Relaxed structures from a DFT study of these cases:
- HfI4 adsorbed on a full inhibitor layer of 3-hexyne (bound by hexyne → C6H9* + ½ H2; 3.2 per nm²) on bare Ru(0001)
- HfI4 adsorbed on a full inhibitor layer of 3-hexyne (bound by hexyne → C6H9* + ½ H2; 3.2 per nm²), less one molecule per cell, on bare Ru(0001)
- the reaction HfI4 → HfI3* + I* at a full inhibitor layer of 3-hexyne (bound by hexyne → C6H9* + ½ H2; 3.2 per nm²), less one molecule per cell, on bare Ru(0001)
- the reaction HfI4 → HfI4* (between the inhibitors) at a full inhibitor layer of 3-hexyne (bound by hexyne → C6H9* + ½ H2; 3.2 per nm²), less one molecule per cell, on bare Ru(0001)

They can include metastable forms and reference structures, such as a clean host or a free molecule. Learned potentials proposed many of the starting structures, and made any amorphous part.

A slab (C24H36HfI4Ru100), relaxed in r2SCAN+rVV10 with the first 50 atoms held:
165
Lattice="13.485 0 0 -6.7425 11.6784 0 0 0 30" pbc="T T F"
Ru 0 1.557 6
Ru 2.697 1.557 6
Ru 5.394 1.557 6
Ru 8.091 1.557 6
Ru 10.788 1.557 6
Ru -1.349 3.893 6
Ru 1.348 3.893 6
Ru 4.045 3.893 6
Ru 6.742 3.893 6
Ru 9.439 3.893 6
Ru -2.697 6.229 6
Ru 0 6.229 6
Ru 2.697 6.229 6
Ru 5.394 6.229 6
Ru 8.091 6.229 6
Ru -4.046 8.564 6
Ru -1.349 8.564 6
Ru 1.348 8.564 6
Ru 4.045 8.564 6
Ru 6.742 8.564 6
Ru -5.394 10.9 6
Ru -2.697 10.9 6
Ru 0 10.9 6
Ru 2.697 10.9 6
Ru 5.394 10.9 6
Ru 1.348 0.779 8.126
Ru 4.045 0.779 8.126
Ru 6.742 0.779 8.126
Ru 9.439 0.779 8.126
Ru 12.136 0.779 8.126
Ru 0 3.114 8.126
Ru 2.697 3.114 8.126
Ru 5.394 3.114 8.126
Ru 8.091 3.114 8.126
Ru 10.788 3.114 8.126
Ru -1.349 5.45 8.126
Ru 1.348 5.45 8.126
Ru 4.045 5.45 8.126
Ru 6.742 5.45 8.126
Ru 9.439 5.45 8.126
Ru -2.697 7.786 8.126
Ru 0 7.786 8.126
Ru 2.697 7.786 8.126
Ru 5.394 7.786 8.126
Ru 8.091 7.786 8.126
Ru -4.046 10.121 8.126
Ru -1.349 10.121 8.126
Ru 1.348 10.121 8.126
Ru 4.045 10.121 8.126
Ru 6.742 10.121 8.126
Ru 10.784 1.547 10.24
Ru -0.013 1.568 10.228
Ru 2.698 1.568 10.237
Ru 5.385 1.566 10.243
Ru 8.102 1.56 10.234
Ru -1.358 3.897 10.241
Ru 1.333 3.902 10.224
Ru 4.049 3.889 10.211
Ru 6.752 3.897 10.238
Ru 9.442 3.9 10.238
Ru -2.684 6.234 10.228
Ru 2.709 6.201 10.234
Ru 8.115 6.24 10.228
Ru 4.041 8.557 10.22
Ru 6.74 8.559 10.241
Ru -5.395 10.893 10.238
Ru 5.393 10.885 10.222
Ru -0.015 6.248 10.268
Ru 5.39 6.216 10.27
Ru -4.048 8.567 10.256
Ru -1.345 8.565 10.301
Ru 1.341 8.569 10.253
Ru -2.682 10.883 10.262
Ru 0.001 10.888 10.257
Ru 2.683 10.895 10.26
Ru 12.091 0.735 12.326
Ru 1.354 0.782 12.258
Ru 6.782 0.823 12.26
Ru 9.468 0.83 12.344
Ru 4.028 0.874 12.32
Ru 0.008 3.141 12.35
Ru 2.642 3.092 12.316
Ru 8.074 3.087 12.263
Ru 1.312 5.447 12.277
Ru 6.772 5.444 12.308
Ru 9.512 5.402 12.337
Ru -1.343 5.493 12.312
Ru 2.656 7.715 12.321
Ru 5.398 7.776 12.287
Ru 8.103 7.783 12.332
Ru 6.751 10.122 12.287
Ru -4.048 10.173 12.325
Ru 5.478 3.085 12.355
Ru 10.747 3.15 12.362
Ru 4.04 5.463 12.351
Ru -0.012 7.762 12.407
Ru -1.37 10.134 12.4
Ru 4.103 10.079 12.352
Ru -2.763 7.779 12.504
Ru 1.333 10.129 12.497
C 4.085 3.834 13.743
C 12.165 2.17 13.807
C 2.828 9.138 13.829
C 10.861 1.651 13.914
C 3.985 2.427 13.899
C 8.461 6.217 13.864
C 1.575 8.525 13.964
C 9.169 7.407 14.143
H 6.644 5.022 14.251
H 5.042 7.646 14.347
C -0.271 2.831 14.498
C 3.985 5.057 14.485
C 4.027 9.584 14.463
I -5.565 11.107 14.542
I -0.069 11.306 14.536
H 1.845 5.159 14.684
C 7.484 5.55 14.792
H 0.541 2.204 14.858
H -1.42 4.585 14.903
H 8.386 3.606 14.958
H 4.893 5.394 14.978
Hf -2.086 8.299 15.009
C 4.997 8.559 14.99
H 6 8.967 15.095
H 3.949 10.478 15.071
H 9.479 0.567 15.155
H -4.134 9.194 15.198
H 3.972 0.777 15.282
C 10.261 1.325 15.272
C 3.907 1.866 15.3
C 2.748 5.311 15.292
C 0.999 8.196 15.326
C -0.641 3.979 15.371
H 6.984 6.293 15.417
H 0.753 7.136 15.379
C -4.213 8.105 15.39
H 0.047 8.752 15.429
H 9.745 2.223 15.625
C 8.139 4.446 15.617
H 0.201 4.628 15.596
H 2.905 2.094 15.689
H 2.737 6.331 15.668
H 5.96 2.335 15.785
H 11.935 0.097 15.938
H 4.688 8.157 15.965
H 9.07 4.798 16.069
C 4.97 2.429 16.237
H 2.673 4.631 16.153
C 11.273 0.874 16.325
H -1.039 3.639 16.334
H 4.801 3.486 16.449
H 7.467 4.09 16.4
H 1.96 9.719 16.535
H 2.743 8.14 16.632
H 7.435 8.056 16.552
C 1.78 8.642 16.556
H 11.903 1.699 16.652
C 8.504 7.837 16.656
H 8.616 6.804 16.985
I -1.697 6.502 17.103
I -2.18 10.293 17.12
H 10.753 0.479 17.2
H 4.97 1.88 17.18
H 1.198 8.407 17.449
H -4.587 8.47 17.452
